Relaxed surfaces of AgCdGaTe3 (Cm)

Miller indices refer to the conventional cell with roughly a = 14.8 Å, b = 4.4 Å, c = 6.4 Å, beta = 115.8°. A slab's termination, or an adsorbate's site, needn't be the most stable one. Unless it was free, the lattice is the bulk crystal's, which may come from another functional.

A (010) slab (5 Ag, 5 Cd, 5 Ga and 15 Te atoms), relaxed in r2SCAN:
30
Lattice="6.4651 0 0 0.0055 13.4377 0 0 0 23.3159" pbc="T T F"
Te 1.49 6.774 6.816
Te 1.587 10.967 6.957
Te 1.879 2.164 7.193
Cd 0.392 4.401 7.804
Ga 0.446 8.864 7.812
Ag 0.476 13.329 7.804
Ag 2.91 6.706 9.209
Cd 3.108 11.2 9.319
Te 4.744 0.018 9.419
Ga 3.236 2.143 9.409
Te 4.608 4.427 9.429
Te 4.899 8.831 9.493
Te 1.711 2.169 11.658
Cd 6.366 4.433 11.658
Te 1.551 6.757 11.658
Ga 0.022 8.862 11.658
Te 1.477 11.047 11.658
Ag 6.401 13.417 11.658
Te 4.899 8.831 13.823
Te 4.744 0.018 13.897
Ga 3.236 2.143 13.907
Te 4.608 4.427 13.887
Cd 3.108 11.2 13.996
Ag 2.91 6.706 14.107
Cd 0.392 4.401 15.512
Ga 0.446 8.864 15.504
Ag 0.476 13.329 15.512
Te 1.879 2.164 16.123
Te 1.587 10.967 16.359
Te 1.49 6.774 16.5

A (51-2) slab (5 Ag, 5 Cd, 5 Ga and 15 Te atoms), relaxed in r2SCAN with the first 6 atoms held:
30
Lattice="7.7809 0 0 0.1294 11.0125 0 0 0 23.6373" pbc="T T F"
Te 6.379 6.248 11.72
Cd 6.332 3.426 11.823
Ag 1.264 7.112 11.84
Te 1.319 9.875 11.838
Te 3.649 2.421 11.917
Ga 3.766 10.707 11.886
Te 3.954 2.582 6.854
Te 1.075 9.986 6.945
Te 6.206 6.294 7.473
Ag 3.263 0.12 7.859
Ga 5.896 3.705 7.973
Cd 1.018 7.486 8.01
Ag 2.822 3.225 9.283
Cd 7.856 10.78 9.404
Te 7.723 2.644 9.462
Te 2.647 6.04 9.688
Ga 4.98 7.177 9.675
Te 5.067 9.868 9.686
Te 5.172 9.922 13.977
Te 7.67 2.421 14.096
Te 2.434 6.006 14.116
Cd 5.126 7.089 14.121
Ga 2.336 3.275 14.192
Ag 0.194 10.637 14.284
Ag 5.915 3.721 15.721
Cd 3.262 10.952 15.712
Ga 0.807 7.182 15.766
Te 3.482 2.614 16.408
Te 6.341 6.288 16.546
Te 1.097 9.541 16.691

A (100) slab (2 Ag, 2 Cd, 2 Ga and 6 Te atoms), relaxed in r2SCAN with the first 4 atoms held:
12
Lattice="4.458 0 0 0 6.4651 0 0 0 25.5238" pbc="T T F"
Cd 0 0.025 11.605
Te 2.229 4.755 11.565
Te 0 1.596 13.937
Ag 2.229 3.23 13.919
Te 2.229 4.655 7.074
Ag 0 6.022 7.823
Ga 2.229 3.395 9.276
Te 0 1.811 9.396
Te 2.229 5.105 15.991
Ga 0 0.146 16.068
Cd 2.229 2.86 17.552
Te 0 1.437 18.385

A (112) slab (5 Ag, 5 Cd, 5 Ga and 15 Te atoms), relaxed in r2SCAN with the first 6 atoms held:
30
Lattice="7.7832 0 0 -0.134 11.0124 0 0 0 23.6295" pbc="T T F"
Te 7.655 2.715 11.735
Ag 2.547 7.253 11.74
Te 2.522 10.016 11.718
Cd 7.638 10.906 11.797
Ga 5.16 3.505 11.878
Te 5.145 6.231 11.911
Te 0.033 2.842 6.59
Te 4.946 6.479 7.208
Te 2.614 10.109 7.445
Cd 5.571 3.729 7.785
Ag 0.356 0.499 7.868
Ga 2.821 7.604 8.137
Ag 0.917 3.251 9.143
Te 1.221 6.177 9.486
Cd 6.417 7.292 9.496
Te 6.265 10.108 9.503
Ga 3.787 10.977 9.649
Te 3.783 2.66 9.696
Te 3.935 2.625 13.998
Te 1.151 6.278 13.953
Cd 1.232 3.431 14.14
Ga 6.453 7.1 14.136
Te 6.324 9.832 14.111
Ag 3.578 10.841 14.161
Ag 5.698 3.804 15.718
Cd 2.904 7.536 15.677
Ga 0.275 10.985 15.694
Te 5.367 6.45 16.387
Te 0.114 2.376 16.51
Te 2.455 10.086 16.627
